Relaxed point defects in BN (F-43m)

Each is one defect in a periodic cell, named by the atoms that it adds and removes. Nearby atoms may have rearranged, and its site needn't be the most stable one. Unless it was free, the lattice is the bulk crystal's, which may come from another functional.

Zn in place of one B atom (B139N140Zn, charge -1), relaxed in r2SCAN:
280
Lattice="0 -10.8292 -7.2195 10.8292 7.2195 0 7.2195 0 10.8292" pbc="T T T"
N 2.746 -8.086 -6.311
N 1.049 -9.78 -6.17
N 9.779 -4.658 -6.17
B 3.621 -9.017 -5.403
B 1.816 -7.208 -5.407
B 5.416 -7.221 -5.41
B 7.21 -5.423 -5.405
B 8.999 -3.642 -5.389
B 10.863 -1.778 -5.39
N 2.743 -9.921 -4.474
N 0.908 -8.083 -4.477
N 4.52 -8.119 -4.503
N 2.716 -6.309 -4.509
N 6.311 -6.322 -4.504
N 4.518 -4.511 -4.514
N 8.086 -4.517 -4.476
N 6.318 -2.706 -4.514
N 9.928 -2.708 -4.509
B 1.812 -9.013 -3.598
B 3.613 -7.216 -3.606
B 7.217 -7.223 -3.603
B 1.81 -5.414 -3.611
B 5.414 -5.415 -3.606
B 9.015 -5.424 -3.596
B 3.617 -3.612 -3.614
B 7.208 -3.612 -3.598
B 10.827 -3.609 -3.613
B 9.028 -1.807 -3.614
B 10.833 0.016 -3.597
N 2.71 -8.113 -2.699
N 6.318 -8.123 -2.701
N 4.513 -6.316 -2.706
N 8.117 -6.323 -2.696
N 2.715 -4.518 -2.712
N 6.31 -4.511 -2.699
N 9.923 -4.514 -2.703
N 4.523 -2.712 -2.713
N 8.12 -2.705 -2.704
N 11.729 -2.703 -2.707
N 6.319 -0.903 -2.709
N 9.925 -0.898 -2.704
N 8.121 0.901 -2.708
N 11.732 0.915 -2.698
B 3.609 -9.02 -1.804
B 5.414 -7.216 -1.805
B 3.613 -5.415 -1.805
B 7.217 -5.413 -1.804
B 10.827 -5.415 -1.804
B 1.815 -3.619 -1.813
B 5.415 -3.612 -1.803
B 9.024 -3.609 -1.805
B 12.628 -3.608 -1.81
B 3.623 -1.815 -1.814
B 7.22 -1.804 -1.805
B 10.827 -1.802 -1.807
B 5.415 -0.002 -1.805
B 9.023 0.001 -1.805
B 12.633 0.008 -1.802
B 7.22 1.804 -1.805
B 10.829 1.812 -1.801
N 1.049 -1.05 -1.049
N 4.507 -8.114 -0.908
N 8.123 -8.124 -0.901
N 2.706 -6.311 -0.901
N 6.318 -6.309 -0.909
N 9.926 -6.319 -0.9
N 4.52 -4.519 -0.901
N 8.122 -4.511 -0.901
N 11.729 -4.512 -0.902
N 2.744 -2.743 -0.907
N 6.318 -2.707 -0.901
N 9.925 -2.705 -0.902
N 13.525 -2.704 -0.913
N 4.516 -0.906 -0.904
N 8.12 -0.901 -0.9
N 11.727 -0.897 -0.904
N 6.317 0.9 -0.902
N 9.923 0.904 -0.901
N 8.119 2.703 -0.902
N 11.732 2.71 -0.901
N 9.928 4.509 -0.899
B 5.406 -9.014 -0.01
B 3.606 -7.213 -0.002
B 7.217 -7.208 -0.011
B 5.417 -5.414 -0.003
B 9.025 -5.415 0.001
B 12.633 -5.415 0.001
B 3.621 -3.621 -0.002
B 7.22 -3.61 0
B 10.828 -3.608 -0.002
B 14.425 -3.605 -0.014
B 1.83 -1.83 -0.032
B 5.414 -1.806 0.001
B 9.024 -1.804 0
B 12.628 -1.8 -0.006
Zn 0 0 0
B 3.606 -0.002 0.001
B 7.217 -0.001 0.002
B 10.826 0.004 -0.001
B 5.409 1.799 0.002
B 9.021 1.806 0.002
B 12.631 1.811 0.001
B 7.205 3.596 0.005
B 10.827 3.615 0.002
B 8.998 5.389 0.034
N 6.312 -8.085 0.867
N 4.506 -6.306 0.898
N 8.124 -6.313 0.901
N 11.731 -6.318 0.902
N 2.705 -4.511 0.904
N 6.318 -4.511 0.903
N 9.928 -4.51 0.901
N 13.532 -4.511 0.9
N 4.516 -2.709 0.904
N 8.122 -2.707 0.903
N 11.73 -2.704 0.9
N 15.304 -2.701 0.865
N 2.71 -0.901 0.902
N 6.317 -0.904 0.905
N 9.925 -0.901 0.903
N 13.525 -0.894 0.895
N 4.512 0.9 0.907
N 8.119 0.901 0.905
N 11.726 0.906 0.902
N 6.306 2.696 0.906
N 9.921 2.705 0.907
N 8.084 4.475 0.909
N 11.726 4.511 0.901
B 7.187 -8.999 1.78
B 5.405 -7.206 1.795
B 9.022 -7.224 1.809
B 7.22 -5.415 1.804
B 10.83 -5.415 1.803
B 5.414 -3.609 1.806
B 9.026 -3.61 1.804
B 12.635 -3.608 1.802
B 16.218 -3.576 1.779
B 3.605 -1.801 1.803
B 7.219 -1.806 1.806
B 10.829 -1.804 1.804
B 14.427 -1.793 1.793
B 1.83 0.034 1.832
B 5.412 -0.002 1.808
B 9.023 0 1.806
B 12.628 0.007 1.802
B 7.214 1.799 1.81
B 10.825 1.808 1.806
B 14.432 1.811 1.803
B 9.013 3.598 1.817
B 12.626 3.616 1.802
B 10.794 5.39 1.832
N 6.171 -9.78 2.56
N 8.121 -8.119 2.709
N 6.315 -6.313 2.704
N 9.931 -6.314 2.706
N 4.51 -4.51 2.707
N 8.125 -4.512 2.706
N 11.733 -4.511 2.704
N 15.338 -4.509 2.709
N 6.319 -2.709 2.708
N 9.928 -2.707 2.706
N 13.534 -2.703 2.701
N 4.515 -0.904 2.712
N 8.122 -0.904 2.709
N 11.73 -0.9 2.705
N 15.305 -0.864 2.7
N 6.316 0.898 2.713
N 9.924 0.901 2.71
N 13.524 0.915 2.706
N 8.115 2.696 2.716
N 11.726 2.708 2.711
N 9.919 4.476 2.745
N 13.533 4.514 2.707
N 11.727 6.32 2.713
B 9.051 -9 3.644
B 7.22 -7.223 3.607
B 10.845 -7.207 3.614
B 5.414 -5.414 3.608
B 9.028 -5.417 3.608
B 12.641 -5.411 3.609
B 7.221 -3.612 3.609
B 10.834 -3.611 3.606
B 14.444 -3.608 3.608
B 5.414 -1.806 3.611
B 9.026 -1.806 3.61
B 12.637 -1.804 3.605
B 16.219 -1.778 3.575
B 3.622 0.004 3.625
B 7.219 -0.004 3.614
B 10.829 0 3.61
B 14.427 0.016 3.603
B 5.418 1.804 3.618
B 9.021 1.799 3.617
B 12.628 1.811 3.609
B 10.822 3.597 3.625
B 14.435 3.612 3.608
B 12.628 5.419 3.608
N 8.126 -6.317 4.51
N 11.745 -6.307 4.513
N 6.317 -4.512 4.51
N 9.932 -4.513 4.508
N 13.538 -4.511 4.513
N 4.511 -2.708 4.511
N 8.125 -2.71 4.51
N 11.735 -2.707 4.507
N 15.34 -2.708 4.507
N 6.318 -0.906 4.514
N 9.929 -0.905 4.511
N 13.537 -0.9 4.507
N 17.149 -0.897 4.508
N 4.522 0.903 4.525
N 8.122 0.897 4.516
N 11.731 0.902 4.512
N 15.34 0.908 4.511
N 9.925 2.695 4.525
N 13.535 2.709 4.513
N 11.73 4.51 4.518
N 13.537 6.317 4.516
B 7.222 -5.42 5.409
B 10.837 -5.411 5.414
B 5.415 -3.609 5.414
B 9.029 -3.616 5.409
B 12.64 -3.609 5.412
B 7.221 -1.808 5.416
B 10.836 -1.808 5.409
B 14.445 -1.808 5.407
B 5.419 0 5.422
B 9.026 -0.005 5.418
B 12.64 -0.001 5.409
B 16.248 -0.002 5.409
B 7.22 1.802 5.42
B 10.828 1.799 5.421
B 14.44 1.806 5.414
B 9.023 3.603 5.421
B 12.633 3.611 5.416
B 14.438 5.415 5.415
N 8.125 -4.523 6.306
N 6.318 -2.71 6.313
N 9.935 -2.715 6.306
N 8.126 -0.909 6.315
N 11.744 -0.904 6.305
N 15.344 -0.903 6.313
N 6.318 0.903 6.319
N 9.93 0.897 6.318
N 13.538 0.903 6.315
N 17.146 0.906 6.317
N 11.732 2.705 6.319
N 15.341 2.709 6.317
N 13.536 4.512 6.319
N 15.34 6.316 6.315
B 7.224 -3.624 7.206
B 9.036 -1.816 7.207
B 12.64 -1.806 7.213
B 7.222 -0.002 7.225
B 10.845 -0.007 7.207
B 14.442 -0.002 7.216
B 9.021 1.797 7.226
B 12.636 1.804 7.221
B 16.244 1.805 7.219
B 10.827 3.606 7.222
B 14.441 3.612 7.222
B 16.248 5.418 7.223
N 8.128 -2.745 8.085
N 6.32 -0.901 8.118
N 9.965 -0.91 8.086
N 8.121 0.897 8.121
N 11.737 0.901 8.12
N 9.926 2.703 8.124
N 13.538 2.707 8.122
N 17.145 2.705 8.12
N 15.343 4.514 8.124
B 7.253 -1.831 8.999
B 9.051 -0.035 9
B 10.828 1.799 9.029
B 12.635 3.609 9.024
B 16.247 3.613 9.029
B 14.442 5.419 9.028
N 9.932 0.898 9.93
N 11.735 2.708 9.927
N 13.534 4.51 9.926

Zn in place of one B atom (B139N140Zn, charge +1, atomic moments summing to 1.7 μB), relaxed in r2SCAN:
280
Lattice="0 -10.8292 -7.2195 10.8292 7.2195 0 7.2195 0 10.8292" pbc="T T T"
N 2.737 -8.091 -6.311
N 1.046 -9.778 -6.171
N 9.801 -4.67 -6.168
B 3.621 -9.019 -5.409
B 1.811 -7.203 -5.411
B 5.415 -7.22 -5.415
B 7.209 -5.422 -5.41
B 8.999 -3.621 -5.388
B 10.836 -1.768 -5.385
N 2.735 -9.919 -4.483
N 0.91 -8.089 -4.484
N 4.518 -8.12 -4.509
N 2.714 -6.31 -4.512
N 6.314 -6.321 -4.509
N 4.517 -4.511 -4.516
N 8.099 -4.521 -4.487
N 6.32 -2.707 -4.516
N 9.929 -2.707 -4.511
B 1.809 -9.017 -3.598
B 3.611 -7.217 -3.61
B 7.219 -7.224 -3.606
B 1.804 -5.414 -3.613
B 5.413 -5.414 -3.61
B 9.019 -5.425 -3.596
B 3.613 -3.61 -3.615
B 7.21 -3.605 -3.601
B 10.828 -3.611 -3.607
B 9.022 -1.801 -3.609
B 10.823 0.015 -3.598
N 2.71 -8.116 -2.704
N 6.318 -8.124 -2.706
N 4.513 -6.316 -2.71
N 8.119 -6.322 -2.701
N 2.713 -4.517 -2.714
N 6.314 -4.511 -2.707
N 9.926 -4.514 -2.706
N 4.521 -2.711 -2.714
N 8.121 -2.705 -2.708
N 11.731 -2.705 -2.709
N 6.318 -0.903 -2.71
N 9.925 -0.898 -2.707
N 8.121 0.901 -2.71
N 11.732 0.911 -2.703
B 3.609 -9.023 -1.806
B 5.415 -7.216 -1.809
B 3.611 -5.417 -1.806
B 7.219 -5.411 -1.806
B 10.83 -5.417 -1.804
B 1.81 -3.625 -1.813
B 5.416 -3.609 -1.804
B 9.024 -3.608 -1.805
B 12.63 -3.611 -1.808
B 3.623 -1.812 -1.812
B 7.22 -1.803 -1.805
B 10.826 -1.802 -1.806
B 5.416 -0.001 -1.808
B 9.02 0.001 -1.804
B 12.631 0.004 -1.803
B 7.218 1.802 -1.807
B 10.825 1.807 -1.803
N 1.046 -1.058 -1.045
N 4.508 -8.115 -0.911
N 8.124 -8.122 -0.904
N 2.706 -6.313 -0.904
N 6.318 -6.307 -0.914
N 9.928 -6.318 -0.902
N 4.518 -4.517 -0.906
N 8.123 -4.51 -0.905
N 11.731 -4.512 -0.905
N 2.737 -2.74 -0.912
N 6.318 -2.706 -0.904
N 9.927 -2.706 -0.905
N 13.529 -2.705 -0.912
N 4.513 -0.905 -0.905
N 8.121 -0.902 -0.903
N 11.729 -0.899 -0.905
N 6.316 0.9 -0.904
N 9.924 0.904 -0.903
N 8.119 2.703 -0.904
N 11.732 2.707 -0.904
N 9.928 4.505 -0.903
B 5.408 -9.014 -0.016
B 3.606 -7.214 -0.004
B 7.22 -7.202 -0.017
B 5.417 -5.412 -0.004
B 9.027 -5.412 -0.002
B 12.633 -5.415 -0.002
B 3.621 -3.622 0.003
B 7.22 -3.609 -0.001
B 10.829 -3.608 -0.002
B 14.426 -3.609 -0.015
B 1.831 -1.842 -0.011
B 5.415 -1.806 0
B 9.024 -1.805 -0.001
B 12.628 -1.802 -0.005
B 3.61 -0.002 -0.001
B 7.218 -0.002 0
B 10.825 0.002 -0.001
B 5.411 1.8 -0.002
B 9.02 1.802 0
B 12.632 1.805 0.001
B 7.206 3.595 -0.003
B 10.826 3.603 0.002
B 8.995 5.38 0.014
N 6.313 -8.082 0.863
N 4.508 -6.306 0.896
N 8.125 -6.311 0.897
N 11.733 -6.317 0.9
N 2.707 -4.512 0.902
N 6.318 -4.51 0.901
N 9.929 -4.509 0.9
N 13.536 -4.512 0.899
N 4.514 -2.709 0.903
N 8.122 -2.707 0.9
N 11.732 -2.705 0.899
N 15.314 -2.698 0.871
N 2.707 -0.903 0.9
N 6.316 -0.904 0.902
N 9.926 -0.902 0.9
N 13.528 -0.895 0.895
N 4.51 0.9 0.903
N 8.12 0.9 0.902
N 11.728 0.905 0.9
N 6.31 2.698 0.903
N 9.923 2.704 0.905
N 8.094 4.479 0.909
N 11.729 4.504 0.903
B 7.194 -8.98 1.763
B 5.407 -7.201 1.792
B 9.026 -7.213 1.799
B 7.221 -5.411 1.801
B 10.831 -5.411 1.8
B 5.416 -3.61 1.805
B 9.026 -3.608 1.802
B 12.634 -3.608 1.8
B 16.216 -3.587 1.771
B 3.61 -1.809 1.807
B 7.22 -1.806 1.804
B 10.829 -1.804 1.802
B 14.425 -1.794 1.794
B 1.829 0.007 1.835
B 5.414 -0.004 1.806
B 9.024 -0.002 1.804
B 12.628 0.005 1.802
B 7.215 1.797 1.806
B 10.827 1.802 1.807
B 14.435 1.809 1.804
B 9.016 3.592 1.816
B 12.632 3.605 1.808
B 10.809 5.37 1.846
N 6.188 -9.769 2.558
N 8.122 -8.113 2.705
N 6.316 -6.312 2.703
N 9.931 -6.313 2.704
N 4.511 -4.51 2.706
N 8.124 -4.511 2.705
N 11.735 -4.511 2.704
N 15.347 -4.51 2.709
N 6.319 -2.709 2.707
N 9.929 -2.707 2.705
N 13.538 -2.705 2.703
N 4.513 -0.905 2.709
N 8.122 -0.904 2.706
N 11.732 -0.902 2.705
N 15.311 -0.866 2.698
N 6.316 0.898 2.709
N 9.926 0.9 2.708
N 13.527 0.912 2.705
N 8.117 2.696 2.713
N 11.729 2.705 2.71
N 9.922 4.472 2.745
N 13.535 4.512 2.707
N 11.729 6.315 2.711
B 9.05 -8.988 3.616
B 7.219 -7.212 3.605
B 10.842 -7.205 3.603
B 5.412 -5.411 3.607
B 9.026 -5.412 3.605
B 12.639 -5.41 3.605
B 7.22 -3.61 3.607
B 10.832 -3.609 3.604
B 14.44 -3.607 3.606
Zn 18.033 -3.607 3.603
B 5.416 -1.809 3.609
B 9.026 -1.806 3.607
B 12.635 -1.802 3.605
B 16.213 -1.765 3.581
B 3.621 -0.005 3.622
B 7.22 -0.005 3.61
B 10.83 -0.001 3.608
B 14.425 0.017 3.605
B 5.418 1.802 3.612
B 9.024 1.797 3.614
B 12.63 1.807 3.61
B 10.828 3.591 3.628
B 14.438 3.609 3.61
B 12.634 5.41 3.614
N 8.125 -6.314 4.51
N 11.741 -6.31 4.511
N 6.317 -4.512 4.51
N 9.931 -4.512 4.507
N 13.541 -4.512 4.511
N 4.512 -2.709 4.511
N 8.124 -2.709 4.51
N 11.736 -2.708 4.507
N 15.347 -2.708 4.505
N 6.318 -0.905 4.512
N 9.929 -0.905 4.51
N 13.538 -0.901 4.509
N 17.149 -0.894 4.509
N 4.518 0.903 4.518
N 8.122 0.897 4.513
N 11.732 0.901 4.512
N 15.34 0.908 4.511
N 9.928 2.695 4.523
N 13.536 2.709 4.513
N 11.733 4.509 4.516
N 13.538 6.316 4.513
B 7.217 -5.415 5.409
B 10.834 -5.41 5.41
B 5.413 -3.611 5.411
B 9.026 -3.613 5.406
B 12.637 -3.608 5.41
B 7.22 -1.808 5.411
B 10.834 -1.806 5.407
B 14.441 -1.802 5.41
B 5.418 -0.003 5.416
B 9.026 -0.004 5.413
B 12.638 0.002 5.41
B 16.241 0.006 5.412
B 7.222 1.803 5.414
B 10.831 1.8 5.419
B 14.438 1.808 5.413
B 9.026 3.605 5.418
B 12.635 3.609 5.417
B 14.439 5.411 5.414
N 8.124 -4.519 6.308
N 6.317 -2.71 6.313
N 9.933 -2.713 6.307
N 8.125 -0.907 6.314
N 11.74 -0.905 6.308
N 15.344 -0.902 6.313
N 6.318 0.904 6.316
N 9.93 0.898 6.317
N 13.538 0.903 6.315
N 17.145 0.906 6.317
N 11.733 2.706 6.319
N 15.341 2.709 6.317
N 13.538 4.512 6.318
N 15.341 6.316 6.314
B 7.214 -3.625 7.203
B 9.031 -1.814 7.202
B 12.638 -1.803 7.214
B 7.221 -0.001 7.215
B 10.843 0.002 7.207
B 14.438 0.001 7.217
B 9.026 1.805 7.217
B 12.636 1.806 7.218
B 16.239 1.806 7.217
B 10.831 3.61 7.218
B 14.438 3.61 7.219
B 16.243 5.413 7.215
N 8.13 -2.74 8.09
N 6.321 -0.902 8.118
N 9.955 -0.913 8.093
N 8.12 0.901 8.118
N 11.735 0.902 8.12
N 9.927 2.707 8.121
N 13.538 2.707 8.121
N 17.144 2.705 8.118
N 15.344 4.513 8.122
B 7.227 -1.842 8.99
B 9.048 -0.009 8.994
B 10.831 1.807 9.02
B 12.635 3.61 9.02
B 16.239 3.605 9.021
B 14.439 5.415 9.022
N 9.927 0.901 9.927
N 11.734 2.708 9.924
N 13.537 4.511 9.924

Ni in place of one B atom (B63N64Ni, charge -1, atomic moments summing to 1.8 μB), loosely relaxed in r2SCAN:
128
Lattice="-7.2195 0 7.2195 0 7.2195 7.2195 -7.2195 7.2195 0" pbc="T T T"
B -1.802 3.609 1.805
N -2.707 2.706 2.709
N -4.513 4.512 2.709
N -6.319 6.319 2.706
N -8.12 8.119 2.706
B -5.419 1.8 3.619
B -3.61 3.609 3.612
B -5.419 5.418 3.609
B -1.8 5.419 3.62
B -7.219 7.219 3.605
B -9.02 9.02 3.609
N -4.513 2.706 4.516
N -6.317 4.513 4.513
N -2.706 4.512 4.516
N -8.123 6.316 4.512
N -4.514 6.317 4.512
N -9.926 8.121 4.512
N -6.316 8.122 4.512
N -8.121 9.925 4.512
B -5.419 3.608 5.42
B -7.22 5.414 5.415
B -3.608 5.419 5.419
B -9.025 7.218 5.415
B -5.414 7.22 5.415
B -10.83 9.019 5.42
B -7.219 9.024 5.416
B -9.019 10.829 5.42
N -6.321 2.709 6.32
N -8.123 4.513 6.317
N -4.513 4.513 6.317
N -9.925 6.315 6.316
N -6.317 6.317 6.318
N -2.71 6.32 6.321
N -11.73 8.118 6.32
N -8.121 8.12 6.318
N -4.514 8.123 6.317
N -9.926 9.925 6.318
N -6.316 9.925 6.316
N -8.118 11.728 6.32
B -7.222 3.605 7.223
B -9.026 5.413 7.221
B -5.414 5.413 7.223
B -10.833 7.216 7.223
B -7.219 7.219 7.222
B -3.606 7.222 7.223
B -12.621 9.037 7.248
B -9.025 9.024 7.223
B -5.414 9.025 7.221
B -10.829 10.829 7.225
B -7.216 10.832 7.224
B -9.037 12.62 7.247
N -8.123 2.712 8.122
N -9.925 4.513 8.125
N -6.318 4.514 8.123
N -11.726 6.315 8.122
N -8.122 6.316 8.123
N -4.514 6.317 8.123
N -9.925 8.121 8.123
N -6.317 8.12 8.123
N -2.712 8.123 8.122
N -11.712 9.946 8.123
N -8.122 9.925 8.123
N -4.514 9.925 8.124
N -9.946 11.712 8.122
N -6.316 11.726 8.121
N -13.423 8.237 8.242
N -8.236 13.42 8.242
B -10.829 5.417 9.025
B -7.219 5.414 9.03
B -12.621 7.241 9.037
B -9.024 7.219 9.029
B -5.413 7.219 9.029
B -14.416 9.037 9.037
B -10.826 9.027 9.029
B -7.219 9.024 9.029
B -3.61 9.021 9.024
B -12.631 10.832 9.028
B -9.028 10.826 9.029
B -5.418 10.828 9.024
B -10.832 12.63 9.028
B -7.242 12.62 9.037
B -9.037 14.416 9.037
N -8.123 4.514 9.929
N -9.924 6.316 9.929
N -6.316 6.317 9.927
N -11.711 8.123 9.945
N -8.122 8.122 9.927
N -4.514 8.122 9.93
N -13.534 9.946 9.944
N -9.927 9.927 9.924
N -6.317 9.924 9.929
N -11.731 11.73 9.924
N -8.124 11.711 9.944
N -9.947 13.533 9.944
B -10.832 7.224 10.829
B -7.22 7.219 10.84
B -12.631 9.027 10.83
B -9.03 9.03 10.825
B -14.433 10.826 10.827
B -10.83 10.829 10.827
B -7.226 10.832 10.828
B -12.628 12.627 10.825
B -9.027 12.63 10.831
B -10.826 14.432 10.828
N -8.116 6.322 11.74
N -9.955 8.128 11.704
N -6.323 8.116 11.74
N -11.732 9.926 11.727
N -8.128 9.955 11.703
N -13.531 11.702 11.704
N -9.926 11.731 11.726
N -11.703 13.529 11.704
B -9.054 7.256 12.621
B -10.836 9.032 12.632
B -7.257 9.054 12.621
B -12.625 10.822 12.631
B -9.033 10.836 12.631
B -14.401 12.603 12.621
B -10.822 12.624 12.631
B -12.604 14.401 12.62
N -8.293 8.294 13.404
N -13.365 13.363 13.405
N -9.959 9.959 13.535
N -11.698 11.698 13.536
Ni -7.219 7.219 14.348
B -9.054 9.053 14.416
B -10.828 10.829 14.433
B -12.605 12.604 14.415

Ni in place of one B atom (B63N64Ni, charge -3), loosely relaxed in r2SCAN:
128
Lattice="-7.2195 0 7.2195 0 7.2195 7.2195 -7.2195 7.2195 0" pbc="T T T"
N -2.703 2.71 2.701
N -4.51 4.519 2.7
N -6.316 6.323 2.711
N -8.117 8.123 2.711
B -3.607 3.614 3.606
B -5.42 5.427 3.602
B -7.216 7.223 3.596
B -9.012 9.02 3.602
N -4.51 2.71 4.509
N -6.314 4.518 4.509
N -2.703 4.518 4.508
N -8.12 6.32 4.51
N -4.511 6.321 4.508
N -9.922 8.125 4.508
N -6.313 8.127 4.509
N -8.118 9.929 4.509
B -5.42 3.609 5.421
B -7.219 5.416 5.409
B -3.602 5.427 5.42
B -9.024 7.221 5.409
B -5.407 7.227 5.408
B -10.83 9.02 5.421
B -7.213 9.032 5.409
B -9.013 10.838 5.42
N -6.315 2.721 6.315
N -8.12 4.518 6.311
N -4.509 4.517 6.313
N -9.922 6.319 6.311
N -6.313 6.322 6.313
N -2.713 6.322 6.315
N -11.718 8.124 6.315
N -8.118 8.126 6.313
N -4.511 8.127 6.312
N -9.923 9.93 6.313
N -6.313 9.93 6.312
N -8.118 11.726 6.315
B -7.216 3.604 7.217
B -9.024 5.416 7.214
B -5.408 5.415 7.22
B -10.836 7.223 7.217
B -7.216 7.224 7.216
B -3.596 7.223 7.217
B -12.641 9.019 7.246
B -9.025 9.032 7.22
B -5.408 9.032 7.214
B -10.826 10.834 7.23
B -7.216 10.845 7.218
B -9.01 12.648 7.247
N -8.115 2.719 8.114
N -9.922 4.517 8.116
N -6.312 4.518 8.12
N -11.721 6.325 8.115
N -8.117 6.322 8.116
N -4.511 6.32 8.119
N -9.922 8.127 8.12
N -6.314 8.126 8.116
N -2.712 8.123 8.116
N -8.12 9.929 8.119
N -4.51 9.93 8.117
N -11.703 9.956 8.119
N -9.948 11.711 8.119
N -6.317 11.727 8.116
N -13.385 8.276 8.27
N -8.268 13.391 8.27
B -9.012 3.609 9.013
B -10.829 5.428 9.012
B -7.213 5.415 9.025
B -9.024 7.226 9.025
B -5.408 7.221 9.025
B -12.643 7.253 9.011
B -14.406 9.017 9.011
B -10.83 9.035 9.029
B -7.22 9.032 9.025
B -3.602 9.02 9.013
B -12.624 10.829 9.029
B -9.027 10.837 9.028
B -5.42 10.837 9.014
B -10.822 12.632 9.028
B -7.245 12.651 9.01
B -9.01 14.413 9.012
N -8.118 4.517 9.921
N -9.923 6.323 9.922
N -6.311 6.319 9.921
N -11.701 8.128 9.949
N -8.12 8.128 9.921
N -4.51 8.125 9.921
N -9.924 9.932 9.924
N -6.315 9.93 9.921
N -13.531 9.958 9.949
N -11.728 11.736 9.923
N -8.121 11.709 9.949
N -9.95 13.538 9.949
B -9.012 5.428 10.83
B -10.827 7.239 10.829
B -7.216 7.223 10.836
B -12.624 9.035 10.823
B -9.027 9.035 10.831
B -5.42 9.02 10.83
B -14.421 10.833 10.828
B -10.826 10.834 10.828
B -7.231 10.834 10.827
B -12.625 12.632 10.832
B -9.026 12.632 10.823
B -10.825 14.428 10.827
N -8.117 6.323 11.718
N -9.949 8.128 11.702
N -6.316 8.123 11.717
N -11.727 9.932 11.727
N -8.119 9.957 11.701
N -13.533 11.71 11.701
N -9.924 11.735 11.726
N -11.702 13.54 11.701
B -9.011 7.252 12.644
B -10.822 9.034 12.627
B -7.243 9.016 12.645
B -12.625 10.838 12.626
B -9.027 10.829 12.625
B -14.408 12.65 12.645
B -10.83 12.632 12.626
B -12.642 14.415 12.644
N -8.272 8.281 13.382
N -13.379 13.386 13.381
N -9.95 9.958 13.53
N -11.701 11.708 13.531
Ni -7.216 7.222 14.423
B -9.008 9.015 14.408
B -10.826 10.833 14.419
B -12.646 12.653 14.409

Ni in place of one B atom (B63N64Ni, charge -2, atomic moments summing to 0.9 μB), loosely relaxed in r2SCAN:
128
Lattice="-7.2195 0 7.2195 0 7.2195 7.2195 -7.2195 7.2195 0" pbc="T T T"
N -2.706 2.705 2.706
N -4.514 4.513 2.706
N -6.319 6.318 2.714
N -8.12 8.119 2.715
B -3.61 3.609 3.61
B -5.421 5.42 3.609
B -7.219 7.219 3.606
B -9.018 9.018 3.609
N -4.513 2.706 4.513
N -6.317 4.512 4.514
N -2.706 4.512 4.513
N -8.123 6.316 4.515
N -4.511 6.317 4.513
N -9.927 8.121 4.513
N -6.316 8.123 4.515
N -8.122 9.926 4.513
B -5.421 3.605 5.423
B -7.221 5.412 5.415
B -3.603 5.421 5.422
B -9.028 7.217 5.415
B -5.411 7.221 5.414
B -10.835 9.017 5.423
B -7.218 9.026 5.415
B -9.018 10.832 5.422
N -6.32 2.709 6.32
N -8.123 4.513 6.316
N -4.511 4.512 6.318
N -9.926 6.315 6.316
N -6.317 6.317 6.318
N -2.706 6.32 6.321
N -11.733 8.118 6.321
N -8.122 8.121 6.318
N -4.514 8.122 6.316
N -9.928 9.926 6.318
N -6.316 9.925 6.315
N -8.119 11.728 6.319
B -7.22 3.601 7.222
B -9.028 5.411 7.219
B -5.411 5.412 7.222
B -10.839 7.218 7.222
B -7.22 7.219 7.221
B -3.6 7.22 7.222
B -9.027 9.026 7.223
B -5.411 9.027 7.22
B -10.829 10.829 7.232
B -7.218 10.837 7.222
B -12.632 9.03 7.256
B -9.025 12.627 7.256
N -8.12 2.713 8.118
N -9.927 4.512 8.121
N -6.316 4.514 8.122
N -11.729 6.319 8.118
N -8.122 6.317 8.12
N -4.514 6.316 8.122
N -9.925 8.122 8.122
N -6.317 8.121 8.12
N -2.71 8.118 8.118
N -11.71 9.948 8.127
N -8.123 9.924 8.122
N -4.511 9.926 8.12
N -9.948 11.71 8.126
N -6.319 11.726 8.119
N -13.409 8.258 8.275
N -8.25 13.399 8.275
B -9.019 3.606 9.018
B -10.834 5.42 9.018
B -7.219 5.412 9.028
B -12.634 7.246 9.031
B -9.027 7.219 9.027
B -5.411 7.219 9.027
B -14.412 9.027 9.031
B -10.828 9.027 9.032
B -7.22 9.026 9.027
B -3.605 9.018 9.018
B -12.631 10.83 9.032
B -9.027 10.827 9.032
B -5.42 10.831 9.018
B -10.83 12.63 9.031
B -7.246 12.63 9.031
B -9.024 14.411 9.031
N -8.123 4.512 9.926
N -9.927 6.317 9.925
N -6.315 6.315 9.923
N -8.123 8.123 9.923
N -4.511 8.121 9.926
N -9.928 9.927 9.926
N -6.317 9.926 9.926
N -11.731 11.731 9.926
N -11.707 8.124 9.95
N -13.535 9.952 9.951
N -8.123 11.705 9.951
N -9.951 13.533 9.95
B -9.018 5.421 10.833
B -10.83 7.23 10.83
B -7.219 7.219 10.835
B -12.63 9.029 10.831
B -9.029 9.03 10.828
B -5.421 9.017 10.833
B -14.427 10.827 10.829
B -10.83 10.829 10.83
B -7.232 10.83 10.83
B -12.629 12.627 10.829
B -9.028 12.628 10.831
B -10.827 14.427 10.83
N -8.119 6.319 11.723
N -9.954 8.126 11.704
N -6.32 8.118 11.723
N -11.731 9.926 11.729
N -8.124 9.955 11.702
N -13.535 11.702 11.702
N -9.927 11.731 11.729
N -11.704 13.532 11.703
B -9.029 7.254 12.623
B -10.83 9.03 12.631
B -7.254 9.031 12.623
B -12.627 10.828 12.629
B -9.031 10.83 12.63
B -14.404 12.626 12.624
B -10.829 12.626 12.631
B -12.63 14.402 12.623
N -8.272 8.281 13.376
N -13.387 13.377 13.376
N -9.953 9.953 13.532
N -11.705 11.704 13.533
Ni -7.219 7.219 14.425
B -9.02 9.024 14.408
B -10.828 10.828 14.425
B -12.638 12.634 14.408
